Relaxed surfaces of Zr6CuPb2 (P-62m)

Miller indices refer to the conventional cell with roughly a = 8.0 Å, c = 3.6 Å. A slab's termination, or an adsorbate's site, needn't be the most stable one. Unless it was free, the lattice is the bulk crystal's, which may come from another functional.

A (11-21) slab (4 Cu, 8 Pb and 24 Zr atoms), relaxed in r2SCAN with the first 18 atoms held:
36
Lattice="8.7167 0 0 -1.9392 8.4982 0 0 0 24.5464" pbc="T T F"
Pb 5.971 0.201 10.214
Pb -1.133 5.866 10.214
Zr 6.027 3.247 10.501
Zr 1.825 6.599 10.501
Zr 3.277 1.47 10.87
Zr 0.704 3.522 10.87
Zr 0.212 0.266 10.998
Cu 3.226 4.044 11.571
Zr 4.89 6.131 11.618
Pb 7.584 2.223 12.929
Pb 0.48 7.888 12.929
Zr 5.377 0.123 13.215
Zr -1.077 5.269 13.215
Zr 4.89 3.492 13.584
Zr 2.316 5.544 13.584
Zr 1.825 2.288 13.713
Cu 4.838 6.067 14.286
Zr 6.502 8.153 14.332
Pb 6.018 3.791 7.327
Pb 2.357 6.711 7.327
Zr 4.404 1.245 7.964
Zr 0.234 4.571 7.964
Zr 7.836 1.532 8.275
Zr -0.25 7.98 8.275
Zr 5.32 6.67 8.387
Cu 1.673 2.098 8.712
Zr 3.372 4.228 8.88
Zr 6.818 2.06 15.702
Zr 0.491 7.105 15.702
Pb 3.955 1.324 16.012
Pb 0.411 4.15 16.012
Zr 6.403 5.305 16.13
Zr 3.747 7.423 16.13
Zr 3.395 4.257 16.176
Zr 1.088 1.364 16.687
Cu 6.277 7.87 16.896

A (20-21) slab (5 Cu, 10 Pb and 30 Zr atoms), relaxed in r2SCAN with the first 16 atoms held:
45
Lattice="7.8691 0 0 3.9345 10.1328 0 0 0 26.88" pbc="T T F"
Zr 8.819 3.055 11.239
Zr 3.104 5.549 11.282
Cu 7.869 5.549 11.282
Zr 8.819 8.044 11.325
Pb 3.935 2.634 11.703
Zr 2.383 -0.001 11.815
Zr 5.969 6.937 12.543
Zr 6.317 3.742 13.272
Pb 7.869 1.107 13.384
Zr 4.885 0.686 13.847
Zr 8.819 5.83 13.761
Cu 7.869 8.324 13.804
Zr 10.973 8.324 13.804
Pb 3.935 5.409 14.224
Zr 2.383 2.774 14.337
Zr 5.969 9.712 15.065
Zr 6.053 1.609 7.848
Pb 4.003 5.687 8.135
Zr 10.279 8.329 8.487
Zr 0.846 0.232 8.824
Cu 8.122 2.781 8.752
Zr 3.114 2.822 8.91
Zr 8.93 5.348 8.917
Pb 7.777 9.942 8.878
Zr 6.3 7.326 9.412
Zr 5.95 4.102 9.887
Zr 6.251 0.916 10.764
Pb 3.955 8.442 10.945
Pb 7.879 3.859 15.863
Zr 6.354 6.486 15.899
Cu 3.883 1.034 16.295
Zr 7.079 0.941 16.367
Zr 4.854 3.505 16.441
Zr 8.785 8.629 16.373
Pb 3.951 8.165 16.634
Zr 2.268 5.628 16.92
Zr 1.948 2.312 17.605
Zr 6.228 9.266 18.221
Zr 4.995 1.057 18.636
Zr 7.043 3.699 18.665
Zr 4.881 6.131 18.655
Cu 3.95 3.688 18.807
Pb 7.827 6.673 18.795
Zr 10.269 8.395 19.056
Pb 7.917 0.851 19.495
